Relaxed structures: Pm-3m VIr3(100) on P4/nmm BiOCl(001)

1 cell of VIr3(100) on 1 of BiOCl(001), with [001] along [100]; the film is strained by +2.5% and +2.5% in the plane and −1.6% along its normal. The learned potential PET-MAD placed the film on the substrate, for up to three pairs of terminations. DFT then relaxed up to 6 Å on each side of the interface, with the rest of the substrate held and the rest of the film rigid, and the same atoms of each slab alone.

The interface (6 Bi, 6 Cl, 12 Ir, 6 O and 4 V atoms), relaxed in r2SCAN+rVV10:
34
Lattice="3.8929 0 0 0 3.8929 0 0 0 48" pbc="T T F"
Cl 1.946 0.005 6.531
Bi 3.888 1.946 7.907
O 3.892 0.004 9.161
O 1.945 1.949 9.159
Bi 1.944 0.005 10.409
Cl 0 1.946 11.749
Cl 1.946 0 13.924
Bi 0 1.946 15.254
O 0 0 16.512
O 1.946 1.946 16.512
Bi 1.946 0 17.77
Cl 0 1.946 19.101
Cl 1.946 0 21.276
Bi 3.892 1.945 22.608
O 1.945 1.945 23.863
O 3.892 3.892 23.863
Bi 1.945 3.892 25.121
Cl 3.891 1.944 26.312
V 3.886 1.94 28.697
Ir 1.94 3.887 28.672
Ir 1.94 1.94 30.422
Ir 3.886 3.886 30.422
Ir 1.94 3.887 32.338
V 3.886 1.939 32.365
Ir 1.939 1.941 34.175
Ir 3.886 3.885 34.174
V 3.886 1.939 36.045
Ir 1.94 3.886 36.044
Ir 1.939 1.94 37.878
Ir 3.885 3.886 37.879
Ir 1.935 3.882 39.784
V 0.007 1.944 39.887
Ir 1.95 1.937 41.529
Ir 3.887 3.889 41.53

The strained slab of Pm-3m VIr3(100) alone (12 Ir and 4 V atoms), relaxed in r2SCAN+rVV10:
16
Lattice="3.8929 0 0 0 3.8929 0 0 0 26.88" pbc="T T F"
V 3.878 1.935 7.101
Ir 1.932 3.88 7.065
Ir 1.931 1.934 8.814
Ir 3.878 3.881 8.814
Ir 1.93 3.881 10.732
V 3.88 1.934 10.757
Ir 1.931 1.935 12.564
Ir 3.878 3.879 12.563
V 3.877 1.933 14.434
Ir 1.932 3.88 14.434
Ir 1.931 1.934 16.267
Ir 3.877 3.88 16.268
Ir 1.927 3.877 18.173
V 3.892 1.938 18.276
Ir 1.942 1.932 19.918
Ir 3.879 3.884 19.919

The interface (6 Bi, 6 Cl, 12 Ir, 6 O and 4 V atoms), relaxed in r2SCAN+rVV10:
34
Lattice="3.8929 0 0 0 3.8929 0 0 0 50.4" pbc="T T F"
Cl 1.946 0.005 7.593
Bi 3.888 1.946 8.968
O 3.892 0.004 10.223
O 1.945 1.949 10.221
Bi 1.944 0.005 11.471
Cl 0 1.946 12.811
Cl 1.946 0 14.986
Bi 0 1.946 16.316
O 0 0 17.574
O 1.946 1.946 17.574
Bi 1.946 0 18.832
Cl 0 1.946 20.163
Cl 1.946 0 22.337
Bi 0.001 1.944 23.673
O 1.947 1.944 24.93
O 0.001 3.89 24.928
Bi 1.947 3.89 26.18
Cl 0.001 1.941 27.438
Ir 0.003 1.918 29.85
Ir 1.95 3.867 29.88
V 1.949 1.919 31.454
Ir 0.004 3.866 31.6
Ir 0.003 1.918 33.523
Ir 1.95 3.866 33.503
V 1.949 1.918 35.307
Ir 0.004 3.865 35.306
Ir 0.003 1.92 37.177
Ir 1.95 3.864 37.177
V 1.951 1.917 38.964
Ir 0.003 3.863 39.062
Ir 0.003 1.916 40.962
Ir 1.952 3.862 40.962
V 1.949 1.922 42.647
Ir 0.009 3.858 42.782

The strained slab of Pm-3m VIr3(100) alone (12 Ir and 4 V atoms), relaxed in r2SCAN+rVV10:
16
Lattice="3.8929 0 0 0 3.8929 0 0 0 26.88" pbc="T T F"
Ir 0.005 1.91 7.013
Ir 1.949 3.856 7.013
V 1.952 1.909 8.596
Ir 0.002 3.857 8.732
Ir 0.005 1.91 10.649
Ir 1.95 3.856 10.649
V 1.95 1.91 12.444
Ir 0.004 3.857 12.443
Ir 0.003 1.912 14.314
Ir 1.951 3.855 14.313
V 1.951 1.909 16.101
Ir 0.003 3.855 16.198
Ir 0.004 1.908 18.099
Ir 1.952 3.854 18.098
V 1.95 1.914 19.784
Ir 0.01 3.85 19.919
